Relaxed structures from a DFT study of SF6 adsorbed on TiN(111), with a full layer of NH in the places of the next N

They can include metastable forms and reference structures, such as a clean host or a free molecule. Learned potentials proposed many of the starting structures, and made any amorphous part.

A slab (F6H12N48O12STi48), relaxed in r2SCAN+rVV10 with the first 48 atoms held:
127
Lattice="10.3475 0 0 -5.1737 8.9612 0 0 0 31" pbc="T T F"
O 1.725 0 5
O 6.898 0 5
O -0.862 1.494 5
O 4.311 1.494 5
O 1.725 2.987 5
O 6.898 2.987 5
O -0.862 4.481 5
O 4.311 4.481 5
O -3.449 5.974 5
O 1.725 5.974 5
O -0.862 7.468 5
O 4.311 7.468 5
Ti 3.449 0 5.95
Ti 8.623 0 5.95
Ti 0.862 1.494 5.95
Ti 6.036 1.494 5.95
Ti -1.725 2.987 5.95
Ti 3.449 2.987 5.95
Ti 0.862 4.481 5.95
Ti 6.036 4.481 5.95
Ti -1.725 5.974 5.95
Ti 3.449 5.974 5.95
Ti -4.311 7.468 5.95
Ti 0.862 7.468 5.95
N 0 0 7.17
N 5.174 0 7.17
N 2.587 1.494 7.17
N 7.761 1.494 7.17
N 0 2.987 7.17
N 5.174 2.987 7.17
N -2.587 4.481 7.17
N 2.587 4.481 7.17
N 0 5.974 7.17
N 5.174 5.974 7.17
N -2.587 7.468 7.17
N 2.587 7.468 7.17
Ti 1.725 0 8.389
Ti 6.898 0 8.389
Ti -0.862 1.494 8.389
Ti 4.311 1.494 8.389
Ti 1.725 2.987 8.389
Ti 6.898 2.987 8.389
Ti -0.862 4.481 8.389
Ti 4.311 4.481 8.389
Ti -3.449 5.974 8.389
Ti 1.725 5.974 8.389
Ti -0.862 7.468 8.389
Ti 4.311 7.468 8.389
N 3.45 0.001 9.61
N 8.623 0 9.611
N 0.863 1.494 9.611
N 6.036 1.494 9.611
N -1.724 2.987 9.61
N 3.449 2.987 9.611
N 0.863 4.481 9.61
N 6.036 4.481 9.61
N -1.724 5.974 9.61
N 3.449 5.974 9.611
N -4.312 7.468 9.61
N 0.863 7.468 9.61
Ti 0 0.001 10.835
Ti 5.175 0.002 10.834
Ti 2.587 1.494 10.835
Ti 7.761 1.494 10.835
Ti 0.001 2.987 10.834
Ti 5.174 2.988 10.835
Ti -2.586 4.482 10.832
Ti 2.587 4.481 10.835
Ti 0 5.975 10.832
Ti 5.173 5.975 10.834
Ti -2.586 7.469 10.832
Ti 2.587 7.469 10.835
N -0.862 4.481 12.049
N -3.449 5.975 12.049
N -0.862 7.468 12.049
N 1.724 0.001 12.051
N 6.898 0.001 12.052
N -0.862 1.494 12.052
N 4.312 1.494 12.052
N 1.725 2.987 12.052
N 6.898 2.987 12.051
N 4.311 4.481 12.052
N 1.725 5.975 12.051
N 4.311 7.468 12.052
Ti 3.45 0.003 13.286
Ti 8.625 0.004 13.288
Ti 0.863 1.5 13.29
Ti 6.037 1.496 13.29
Ti -1.723 2.992 13.285
Ti 3.451 2.991 13.288
Ti 0.864 4.486 13.286
Ti 6.039 4.484 13.285
Ti -1.722 5.978 13.284
Ti 3.454 5.978 13.29
Ti -4.308 7.472 13.286
Ti 0.864 7.471 13.285
N -2.587 4.481 14.348
N 0 5.975 14.349
N -2.587 7.469 14.348
N 0.001 0.001 14.355
N 2.587 1.494 14.355
N 7.761 1.495 14.355
N -0.001 2.99 14.355
N 5.175 2.988 14.355
N 2.587 4.482 14.355
N 5.177 5.975 14.355
N 2.587 7.468 14.355
N -0.001 8.96 14.355
H 2.584 1.478 15.37
H 7.759 1.494 15.37
H -0.018 3.001 15.37
H 5.175 2.986 15.37
H -2.585 4.484 15.362
H 2.574 4.475 15.37
H -0.019 5.967 15.363
H 5.195 5.966 15.37
H -2.585 7.448 15.362
H 2.574 7.458 15.37
H -0.018 8.931 15.37
H 5.175 8.947 15.37
F -1.079 4.828 17.282
F -3.054 5.965 17.275
F -1.082 7.106 17.286
S -1.743 5.965 18.223
F -2.4 4.829 19.132
F -0.437 5.965 19.142
F -2.402 7.097 19.136

A slab (F6H12N48O12STi48), relaxed in r2SCAN+rVV10 with the first 48 atoms held:
127
Lattice="10.3475 0 0 -5.1737 8.9612 0 0 0 31" pbc="T T F"
O 1.725 0 5
O 6.898 0 5
O -0.862 1.494 5
O 4.311 1.494 5
O 1.725 2.987 5
O 6.898 2.987 5
O -0.862 4.481 5
O 4.311 4.481 5
O -3.449 5.974 5
O 1.725 5.974 5
O -0.862 7.468 5
O 4.311 7.468 5
Ti 3.449 0 5.95
Ti 8.623 0 5.95
Ti 0.862 1.494 5.95
Ti 6.036 1.494 5.95
Ti -1.725 2.987 5.95
Ti 3.449 2.987 5.95
Ti 0.862 4.481 5.95
Ti 6.036 4.481 5.95
Ti -1.725 5.974 5.95
Ti 3.449 5.974 5.95
Ti -4.311 7.468 5.95
Ti 0.862 7.468 5.95
N 0 0 7.17
N 5.174 0 7.17
N 2.587 1.494 7.17
N 7.761 1.494 7.17
N 0 2.987 7.17
N 5.174 2.987 7.17
N -2.587 4.481 7.17
N 2.587 4.481 7.17
N 0 5.974 7.17
N 5.174 5.974 7.17
N -2.587 7.468 7.17
N 2.587 7.468 7.17
Ti 1.725 0 8.389
Ti 6.898 0 8.389
Ti -0.862 1.494 8.389
Ti 4.311 1.494 8.389
Ti 1.725 2.987 8.389
Ti 6.898 2.987 8.389
Ti -0.862 4.481 8.389
Ti 4.311 4.481 8.389
Ti -3.449 5.974 8.389
Ti 1.725 5.974 8.389
Ti -0.862 7.468 8.389
Ti 4.311 7.468 8.389
N 3.449 0.001 9.61
N 8.623 0.001 9.611
N 0.862 1.494 9.611
N 6.037 1.495 9.61
N -1.724 2.987 9.611
N 3.45 2.987 9.611
N 0.863 4.48 9.61
N 6.036 4.481 9.611
N -1.724 5.974 9.61
N 3.449 5.974 9.611
N -4.312 7.468 9.61
N 0.863 7.468 9.61
Ti 0 0.001 10.835
Ti 5.175 0.002 10.831
Ti 2.587 1.495 10.834
Ti 7.762 1.495 10.835
Ti 0.001 2.987 10.835
Ti 5.175 2.989 10.835
Ti -2.586 4.481 10.833
Ti 2.588 4.481 10.835
Ti 0.001 5.975 10.831
Ti 5.174 5.975 10.835
Ti -2.587 7.469 10.831
Ti 2.588 7.469 10.833
N 1.725 5.974 12.05
N -0.862 7.468 12.046
N 1.724 0 12.05
N 6.899 0.001 12.05
N -0.862 1.494 12.053
N 4.312 1.495 12.05
N 1.725 2.987 12.053
N 6.899 2.988 12.052
N -0.862 4.481 12.05
N 4.312 4.481 12.053
N -3.449 5.974 12.05
N 4.311 7.468 12.053
Ti 3.452 0.004 13.283
Ti 8.626 0.003 13.29
Ti 0.865 1.499 13.289
Ti 6.037 1.496 13.287
Ti -1.724 2.991 13.289
Ti 3.45 2.991 13.289
Ti 0.864 4.487 13.287
Ti 6.039 4.483 13.289
Ti -1.722 5.978 13.282
Ti 3.452 5.979 13.289
Ti -4.307 7.472 13.287
Ti 0.864 7.472 13.282
N 5.174 0 14.348
N 0 5.975 14.347
N -2.586 7.468 14.348
N 0.002 0.001 14.355
N 2.588 1.493 14.355
N 7.76 1.493 14.355
N 0 2.989 14.355
N 5.174 2.987 14.355
N -2.586 4.483 14.355
N 2.586 4.483 14.355
N 5.175 5.975 14.355
N 2.586 7.469 14.355
H 2.596 1.46 15.37
H 7.75 1.483 15.37
H -0.005 2.988 15.37
H 5.169 2.972 15.37
H -2.576 4.499 15.37
H 2.576 4.477 15.37
H -0.014 5.986 15.361
H 5.177 5.971 15.37
H -2.57 7.459 15.362
H 2.55 7.459 15.369
H -0.011 8.937 15.361
H 5.176 8.95 15.37
F -1.512 6.316 17.285
F 0.465 7.448 17.293
F -1.504 8.594 17.325
S -0.845 7.436 18.243
F -0.188 6.284 19.132
F -2.148 7.425 19.165
F -0.18 8.552 19.173

A slab (F6H12N48O12STi48), relaxed in r2SCAN+rVV10 with the first 48 atoms held:
127
Lattice="10.3475 0 0 -5.1737 8.9612 0 0 0 31" pbc="T T F"
O 1.725 0 5
O 6.898 0 5
O -0.862 1.494 5
O 4.311 1.494 5
O 1.725 2.987 5
O 6.898 2.987 5
O -0.862 4.481 5
O 4.311 4.481 5
O -3.449 5.974 5
O 1.725 5.974 5
O -0.862 7.468 5
O 4.311 7.468 5
Ti 3.449 0 5.95
Ti 8.623 0 5.95
Ti 0.862 1.494 5.95
Ti 6.036 1.494 5.95
Ti -1.725 2.987 5.95
Ti 3.449 2.987 5.95
Ti 0.862 4.481 5.95
Ti 6.036 4.481 5.95
Ti -1.725 5.974 5.95
Ti 3.449 5.974 5.95
Ti -4.311 7.468 5.95
Ti 0.862 7.468 5.95
N 0 0 7.17
N 5.174 0 7.17
N 2.587 1.494 7.17
N 7.761 1.494 7.17
N 0 2.987 7.17
N 5.174 2.987 7.17
N -2.587 4.481 7.17
N 2.587 4.481 7.17
N 0 5.974 7.17
N 5.174 5.974 7.17
N -2.587 7.468 7.17
N 2.587 7.468 7.17
Ti 1.725 0 8.389
Ti 6.898 0 8.389
Ti -0.862 1.494 8.389
Ti 4.311 1.494 8.389
Ti 1.725 2.987 8.389
Ti 6.898 2.987 8.389
Ti -0.862 4.481 8.389
Ti 4.311 4.481 8.389
Ti -3.449 5.974 8.389
Ti 1.725 5.974 8.389
Ti -0.862 7.468 8.389
Ti 4.311 7.468 8.389
N 3.449 0 9.611
N 8.623 0.001 9.61
N 0.863 1.494 9.61
N 6.036 1.494 9.611
N -1.724 2.987 9.611
N 3.45 2.987 9.611
N 0.862 4.481 9.611
N 6.036 4.48 9.61
N -1.725 5.974 9.611
N 3.449 5.974 9.61
N -4.311 7.468 9.61
N 0.862 7.468 9.61
Ti 0.001 0.001 10.832
Ti 5.173 0.001 10.835
Ti 2.588 1.495 10.835
Ti 7.761 1.495 10.834
Ti 0.001 2.989 10.835
Ti 5.175 2.987 10.835
Ti -2.586 4.481 10.835
Ti 2.587 4.481 10.834
Ti -0.001 5.975 10.835
Ti 5.174 5.975 10.832
Ti -2.586 7.469 10.834
Ti 2.587 7.469 10.832
N 4.312 7.468 12.047
N 1.725 0.001 12.05
N 6.898 0.001 12.05
N -0.862 1.494 12.05
N 4.312 1.494 12.053
N 1.725 2.988 12.053
N 6.899 2.987 12.052
N -0.862 4.481 12.053
N 4.311 4.481 12.05
N -3.449 5.974 12.05
N 1.724 5.974 12.05
N -0.863 7.468 12.053
Ti 3.452 0.003 13.289
Ti 8.625 0.004 13.284
Ti 0.864 1.496 13.286
Ti 6.039 1.499 13.289
Ti -1.724 2.991 13.289
Ti 3.45 2.991 13.289
Ti 0.865 4.484 13.289
Ti 6.037 4.486 13.286
Ti -1.722 5.979 13.289
Ti 3.452 5.979 13.284
Ti -4.31 7.472 13.284
Ti 0.866 7.472 13.286
N 0 0.001 14.348
N 5.174 5.975 14.348
N 2.587 7.469 14.348
N 5.175 0.001 14.355
N 2.586 1.494 14.355
N 7.762 1.493 14.355
N 0 2.987 14.355
N 5.174 2.989 14.355
N -2.587 4.482 14.355
N 2.588 4.483 14.355
N 0.002 5.975 14.355
N -2.588 7.469 14.355
H 2.575 1.482 15.37
H 7.77 1.462 15.37
H -0.004 2.971 15.37
H 5.169 2.988 15.37
H 2.596 4.496 15.37
H 7.748 4.476 15.37
H 0.002 5.971 15.37
H 5.162 5.977 15.362
H -2.619 7.46 15.37
H 2.595 7.459 15.362
H 0.002 8.949 15.37
H 5.163 8.942 15.362
F 3.652 6.318 17.293
F 5.621 7.463 17.296
F 3.646 8.596 17.293
S 4.305 7.459 18.235
F 4.961 6.327 19.15
F 2.995 7.455 19.147
F 4.955 8.594 19.15

A slab (F6H12N48O12STi48), relaxed in r2SCAN+rVV10 with the first 48 atoms held:
127
Lattice="10.3475 0 0 -5.1737 8.9612 0 0 0 31" pbc="T T F"
O 1.725 0 5
O 6.898 0 5
O -0.862 1.494 5
O 4.311 1.494 5
O 1.725 2.987 5
O 6.898 2.987 5
O -0.862 4.481 5
O 4.311 4.481 5
O -3.449 5.974 5
O 1.725 5.974 5
O -0.862 7.468 5
O 4.311 7.468 5
Ti 3.449 0 5.95
Ti 8.623 0 5.95
Ti 0.862 1.494 5.95
Ti 6.036 1.494 5.95
Ti -1.725 2.987 5.95
Ti 3.449 2.987 5.95
Ti 0.862 4.481 5.95
Ti 6.036 4.481 5.95
Ti -1.725 5.974 5.95
Ti 3.449 5.974 5.95
Ti -4.311 7.468 5.95
Ti 0.862 7.468 5.95
N 0 0 7.17
N 5.174 0 7.17
N 2.587 1.494 7.17
N 7.761 1.494 7.17
N 0 2.987 7.17
N 5.174 2.987 7.17
N -2.587 4.481 7.17
N 2.587 4.481 7.17
N 0 5.974 7.17
N 5.174 5.974 7.17
N -2.587 7.468 7.17
N 2.587 7.468 7.17
Ti 1.725 0 8.389
Ti 6.898 0 8.389
Ti -0.862 1.494 8.389
Ti 4.311 1.494 8.389
Ti 1.725 2.987 8.389
Ti 6.898 2.987 8.389
Ti -0.862 4.481 8.389
Ti 4.311 4.481 8.389
Ti -3.449 5.974 8.389
Ti 1.725 5.974 8.389
Ti -0.862 7.468 8.389
Ti 4.311 7.468 8.389
N 3.449 0 9.61
N 8.623 0 9.61
N 0.862 1.494 9.611
N 6.036 1.494 9.61
N -1.724 2.988 9.61
N 3.449 2.987 9.61
N 0.862 4.481 9.611
N 6.036 4.481 9.61
N -1.724 5.975 9.611
N 3.449 5.974 9.611
N -4.312 7.468 9.611
N 0.863 7.467 9.61
Ti 0 0.001 10.835
Ti 5.174 0.001 10.831
Ti 2.586 1.494 10.834
Ti 7.761 1.494 10.832
Ti 0 2.988 10.835
Ti 5.174 2.988 10.832
Ti -2.586 4.482 10.834
Ti 2.587 4.481 10.835
Ti 0 5.975 10.834
Ti 5.174 5.975 10.835
Ti -2.587 7.469 10.834
Ti 2.588 7.468 10.834
N 6.898 0 12.049
N 4.312 1.494 12.048
N 6.898 2.987 12.049
N 1.724 0 12.052
N -0.862 1.494 12.051
N 1.724 2.987 12.052
N -0.862 4.481 12.052
N 4.311 4.481 12.051
N -3.449 5.974 12.052
N 1.725 5.974 12.052
N -0.863 7.467 12.05
N 4.311 7.468 12.052
Ti 3.452 0.003 13.285
Ti 8.625 0.005 13.286
Ti 0.867 1.497 13.29
Ti 6.038 1.497 13.284
Ti -1.723 2.989 13.286
Ti 3.452 2.991 13.286
Ti 0.864 4.485 13.288
Ti 6.037 4.484 13.286
Ti -1.724 5.976 13.29
Ti 3.45 5.98 13.29
Ti -4.309 7.471 13.288
Ti 0.863 7.472 13.284
N 5.174 0 14.347
N 7.761 1.494 14.35
N 5.174 2.988 14.349
N 0 0.001 14.355
N 2.59 1.494 14.355
N 0 2.987 14.355
N 2.587 4.481 14.355
N 7.759 4.479 14.355
N 0 5.976 14.355
N 5.174 5.974 14.355
N -2.586 7.469 14.355
N 2.586 7.471 14.355
H 5.174 0 15.36
H 2.609 1.484 15.37
H 7.738 1.485 15.363
H -0.012 2.977 15.37
H 5.176 2.966 15.363
H 2.588 4.466 15.37
H 7.743 4.452 15.37
H -0.002 5.975 15.37
H 5.171 5.958 15.37
H -2.586 7.467 15.37
H 2.567 7.481 15.37
H 5.161 8.955 15.37
F 6.629 0.28 17.284
F 4.658 1.424 17.258
F 6.634 2.559 17.3
S 5.957 1.414 18.223
F 5.284 0.275 19.116
F 5.289 2.543 19.133
F 7.25 1.405 19.159

A slab (F6H12N48O12STi48), relaxed in r2SCAN+rVV10 with the first 48 atoms held:
127
Lattice="10.3475 0 0 -5.1737 8.9612 0 0 0 31" pbc="T T F"
O 1.725 0 5
O 6.898 0 5
O -0.862 1.494 5
O 4.311 1.494 5
O 1.725 2.987 5
O 6.898 2.987 5
O -0.862 4.481 5
O 4.311 4.481 5
O -3.449 5.974 5
O 1.725 5.974 5
O -0.862 7.468 5
O 4.311 7.468 5
Ti 3.449 0 5.95
Ti 8.623 0 5.95
Ti 0.862 1.494 5.95
Ti 6.036 1.494 5.95
Ti -1.725 2.987 5.95
Ti 3.449 2.987 5.95
Ti 0.862 4.481 5.95
Ti 6.036 4.481 5.95
Ti -1.725 5.974 5.95
Ti 3.449 5.974 5.95
Ti -4.311 7.468 5.95
Ti 0.862 7.468 5.95
N 0 0 7.17
N 5.174 0 7.17
N 2.587 1.494 7.17
N 7.761 1.494 7.17
N 0 2.987 7.17
N 5.174 2.987 7.17
N -2.587 4.481 7.17
N 2.587 4.481 7.17
N 0 5.974 7.17
N 5.174 5.974 7.17
N -2.587 7.468 7.17
N 2.587 7.468 7.17
Ti 1.725 0 8.389
Ti 6.898 0 8.389
Ti -0.862 1.494 8.389
Ti 4.311 1.494 8.389
Ti 1.725 2.987 8.389
Ti 6.898 2.987 8.389
Ti -0.862 4.481 8.389
Ti 4.311 4.481 8.389
Ti -3.449 5.974 8.389
Ti 1.725 5.974 8.389
Ti -0.862 7.468 8.389
Ti 4.311 7.468 8.389
N 0.865 1.486 9.61
N 6.036 1.494 9.61
N -1.718 2.977 9.596
N 3.458 3.002 9.599
N 0.864 4.484 9.61
N 6.037 4.487 9.612
N -1.729 5.98 9.612
N 3.454 5.977 9.613
N -4.311 7.468 9.611
N 0.849 7.468 9.601
N -1.73 8.958 9.613
N 3.456 8.958 9.61
Ti 2.612 1.535 10.799
Ti 7.776 1.49 10.826
Ti -0.001 2.974 10.82
Ti 5.173 3.004 10.827
Ti -2.563 4.445 10.794
Ti 2.601 4.486 10.835
Ti -0.01 5.985 10.831
Ti 2.545 7.469 10.799
Ti -0.01 8.954 10.834
Ti 5.201 6.018 10.883
Ti -2.632 7.471 10.879
Ti -5.148 8.924 10.874
N 1.743 0.038 12.017
N -0.857 1.489 12.037
N 4.302 1.493 12.047
N 1.729 2.989 12.043
N 6.901 2.99 12.039
N -0.865 4.482 12.04
N -3.425 5.932 12.015
N 1.73 5.983 12.047
N 4.276 7.472 12.02
N 1.725 8.958 12.046
N 4.32 4.491 12.052
N -0.874 7.468 12.053
Ti 0.885 1.474 13.229
Ti 3.47 8.932 13.232
Ti 6.041 1.493 13.284
Ti -1.715 2.983 13.294
Ti 3.462 3.001 13.32
Ti 0.863 4.488 13.283
Ti 6.058 4.535 13.257
Ti -1.788 5.998 13.26
Ti 3.496 6.025 13.254
Ti 0.855 7.47 13.325
Ti -1.796 8.944 13.265
N 5.159 0.003 14.336
N 2.587 1.503 14.341
N 7.755 1.496 14.324
N 0.003 2.996 14.329
N 5.18 2.989 14.337
N -2.579 4.47 14.336
N 2.592 4.492 14.334
N -0.01 5.972 14.337
N 2.581 7.472 14.333
N -0.059 0.134 14.504
N 5.173 5.904 14.497
N -2.575 7.447 14.462
H 5.156 0.066 15.35
H -0.379 0.677 15.314
H 7.791 1.451 15.339
H 0.016 2.958 15.344
H 5.254 2.96 15.349
H 2.529 4.543 15.346
H 4.79 5.405 15.302
H -0.03 5.895 15.35
H -1.983 7.493 15.295
H 2.732 7.459 15.339
Ti 5.919 7.574 15.302
H 2.536 1.446 15.355
H 7.764 4.464 15.351
F 4.477 7.308 16.574
F -3.523 8.081 16.807
F 9.32 1.372 17.044
F 2.58 8.767 17.524
S 9.15 0.038 18.204
F 8.665 1.119 19.241
F 3.597 7.816 19.274

A slab (F6H12N48O12STi48), relaxed in r2SCAN+rVV10 with the first 48 atoms held:
127
Lattice="10.3475 0 0 -5.1737 8.9612 0 0 0 31" pbc="T T F"
O 1.725 0 5
O 6.898 0 5
O -0.862 1.494 5
O 4.311 1.494 5
O 1.725 2.987 5
O 6.898 2.987 5
O -0.862 4.481 5
O 4.311 4.481 5
O -3.449 5.974 5
O 1.725 5.974 5
O -0.862 7.468 5
O 4.311 7.468 5
Ti 3.449 0 5.95
Ti 8.623 0 5.95
Ti 0.862 1.494 5.95
Ti 6.036 1.494 5.95
Ti -1.725 2.987 5.95
Ti 3.449 2.987 5.95
Ti 0.862 4.481 5.95
Ti 6.036 4.481 5.95
Ti -1.725 5.974 5.95
Ti 3.449 5.974 5.95
Ti -4.311 7.468 5.95
Ti 0.862 7.468 5.95
N 0 0 7.17
N 5.174 0 7.17
N 2.587 1.494 7.17
N 7.761 1.494 7.17
N 0 2.987 7.17
N 5.174 2.987 7.17
N -2.587 4.481 7.17
N 2.587 4.481 7.17
N 0 5.974 7.17
N 5.174 5.974 7.17
N -2.587 7.468 7.17
N 2.587 7.468 7.17
Ti 1.725 0 8.389
Ti 6.898 0 8.389
Ti -0.862 1.494 8.389
Ti 4.311 1.494 8.389
Ti 1.725 2.987 8.389
Ti 6.898 2.987 8.389
Ti -0.862 4.481 8.389
Ti 4.311 4.481 8.389
Ti -3.449 5.974 8.389
Ti 1.725 5.974 8.389
Ti -0.862 7.468 8.389
Ti 4.311 7.468 8.389
N 8.629 -0.001 9.612
N 0.862 1.487 9.611
N 6.037 1.494 9.611
N -1.718 2.976 9.599
N 3.457 3.001 9.596
N 0.862 4.482 9.611
N 6.038 4.487 9.611
N -1.728 5.979 9.612
N 3.454 5.98 9.611
N -4.311 7.469 9.61
N 0.849 7.468 9.599
N -1.731 8.958 9.611
Ti 2.611 1.536 10.794
Ti 7.774 1.492 10.836
Ti -0.002 2.974 10.825
Ti 5.171 3.004 10.826
Ti -2.562 4.444 10.801
Ti 2.604 4.488 10.825
Ti -0.009 5.986 10.838
Ti 2.543 7.472 10.8
Ti -0.013 8.952 10.825
Ti 5.2 6.02 10.879
Ti -2.632 7.469 10.877
Ti -5.15 8.923 10.875
N 1.749 0.042 12.01
N 4.308 1.497 12.039
N 1.729 2.986 12.039
N 6.904 2.991 12.045
N -0.871 4.482 12.049
N 4.315 4.488 12.043
N -3.43 5.941 12.018
N 1.725 5.981 12.045
N 4.272 7.467 12.016
N 1.73 8.955 12.047
N -0.854 1.486 12.051
N -0.873 7.471 12.052
Ti 6.061 4.514 13.232
Ti 3.466 6.012 13.233
Ti 0.882 1.438 13.253
Ti 6.049 1.493 13.275
Ti -1.713 2.987 13.325
Ti 3.455 2.997 13.314
Ti 0.856 4.489 13.276
Ti -1.792 6.002 13.26
Ti 0.856 7.477 13.325
Ti 3.513 8.915 13.262
Ti -1.777 8.954 13.251
N 5.17 0.008 14.336
N 2.597 1.51 14.329
N 7.767 1.483 14.335
N 0.01 2.986 14.337
N 5.18 2.987 14.33
N 2.583 4.484 14.33
N 7.759 4.478 14.342
N -0.012 5.974 14.335
N 2.585 7.465 14.34
N 0.007 0.05 14.468
N 5.112 5.875 14.501
N -2.545 7.502 14.479
H 5.131 0.075 15.349
H 10.009 0.564 15.279
H 2.53 1.416 15.338
H 7.718 1.415 15.347
H 0.086 2.98 15.35
H 5.245 2.955 15.343
H 2.528 4.528 15.343
H 4.815 5.319 15.307
H -0.042 5.896 15.347
Ti 5.991 7.351 15.332
H -1.943 7.463 15.305
H 2.712 7.47 15.35
H 7.697 4.58 15.352
F -3.527 6.427 16.7
F 4.649 7.724 16.691
F 1.75 0.19 16.863
F -0.163 1.096 17.706
S -4.453 8.907 18.308
F 1.713 0.894 19.079
F 4.886 8.888 19.603

A slab (F6H12N48O12STi48), relaxed in rev-vdW-DF2 with the first 48 atoms held:
127
Lattice="10.362 0 0 -5.181 8.9737 0 0 0 31.0434" pbc="T T F"
O 1.727 0 5.007
O 6.908 0 5.007
O -0.863 1.496 5.007
O 4.317 1.496 5.007
O 1.727 2.991 5.007
O 6.908 2.991 5.007
O -0.863 4.487 5.007
O 4.317 4.487 5.007
O -3.454 5.982 5.007
O 1.727 5.982 5.007
O -0.863 7.479 5.007
O 4.317 7.479 5.007
Ti 3.454 0 5.958
Ti 8.635 0 5.958
Ti 0.863 1.496 5.958
Ti 6.045 1.496 5.958
Ti -1.727 2.991 5.958
Ti 3.454 2.991 5.958
Ti 0.863 4.487 5.958
Ti 6.045 4.487 5.958
Ti -1.727 5.982 5.958
Ti 3.454 5.982 5.958
Ti -4.317 7.479 5.958
Ti 0.863 7.479 5.958
N 0 0 7.18
N 5.181 0 7.18
N 2.591 1.496 7.18
N 7.772 1.496 7.18
N 0 2.991 7.18
N 5.181 2.991 7.18
N -2.591 4.487 7.18
N 2.591 4.487 7.18
N 0 5.982 7.18
N 5.181 5.982 7.18
N -2.591 7.479 7.18
N 2.591 7.479 7.18
Ti 1.727 0 8.401
Ti 6.908 0 8.401
Ti -0.863 1.496 8.401
Ti 4.317 1.496 8.401
Ti 1.727 2.991 8.401
Ti 6.908 2.991 8.401
Ti -0.863 4.487 8.401
Ti 4.317 4.487 8.401
Ti -3.454 5.982 8.401
Ti 1.727 5.982 8.401
Ti -0.863 7.479 8.401
Ti 4.317 7.479 8.401
N 3.455 0.001 9.625
N 8.635 -0.001 9.623
N 0.868 1.49 9.621
N 6.043 1.498 9.62
N -1.726 2.991 9.618
N 3.454 2.994 9.621
N 0.866 4.489 9.62
N 6.046 4.494 9.622
N -1.725 5.986 9.621
N 3.453 5.986 9.624
N -4.317 7.479 9.626
N 0.86 7.482 9.624
Ti 5.187 0.014 10.844
Ti 10.359 0 10.844
Ti 2.596 1.504 10.842
Ti 7.771 1.497 10.839
Ti 0.008 2.98 10.819
Ti 5.181 3.003 10.828
Ti -2.583 4.492 10.83
Ti 0.001 5.986 10.84
Ti 5.175 5.987 10.845
Ti -2.585 7.476 10.844
Ti 2.581 7.482 10.844
Ti 2.595 4.492 10.851
N 6.905 2.993 12.042
N -0.873 4.502 12.043
N 1.725 0.006 12.057
N -0.861 1.499 12.059
N 4.312 1.489 12.066
N 1.729 2.99 12.059
N 4.319 4.485 12.069
N -3.448 5.983 12.062
N 1.729 5.989 12.065
N -0.864 7.475 12.068
N 4.33 7.483 12.07
N 1.73 8.971 12.071
Ti 8.631 0.023 13.336
Ti 0.859 1.533 13.32
Ti 6.053 1.489 13.302
Ti -1.716 3.002 13.277
Ti 3.471 2.993 13.329
Ti 0.872 4.495 13.274
Ti 6.05 4.485 13.29
Ti 3.461 5.986 13.317
Ti 0.862 7.469 13.321
Ti -1.761 6.017 13.416
Ti -4.288 7.495 13.365
Ti -1.748 8.946 13.356
N 0.001 3 14.333
N -2.6 7.489 14.317
N -0.005 0.014 14.378
N 5.185 0.004 14.372
N 2.591 1.507 14.377
N 7.768 1.507 14.354
N 5.199 2.99 14.376
N 2.591 4.489 14.368
N 7.773 4.471 14.357
N 0.01 5.968 14.376
N 5.176 5.98 14.371
N 2.591 7.478 14.38
H 5.168 0.006 15.398
H 0.066 0.054 15.404
H 2.538 1.421 15.402
H 7.731 1.755 15.364
H 5.324 2.983 15.397
H -0.08 3.227 15.353
H 7.737 4.231 15.372
H 2.509 4.46 15.391
H -0.047 5.799 15.393
H 5.238 5.953 15.395
H 2.59 7.492 15.405
H -2.879 8.017 15.852
F 7.44 3.034 16.713
F -3.107 8.467 16.688
F -0.337 4.131 16.777
F -0.894 1.858 17.215
S -1.443 3.132 18.034
F 8.056 2.119 19.004
F -0.149 3.048 19.037
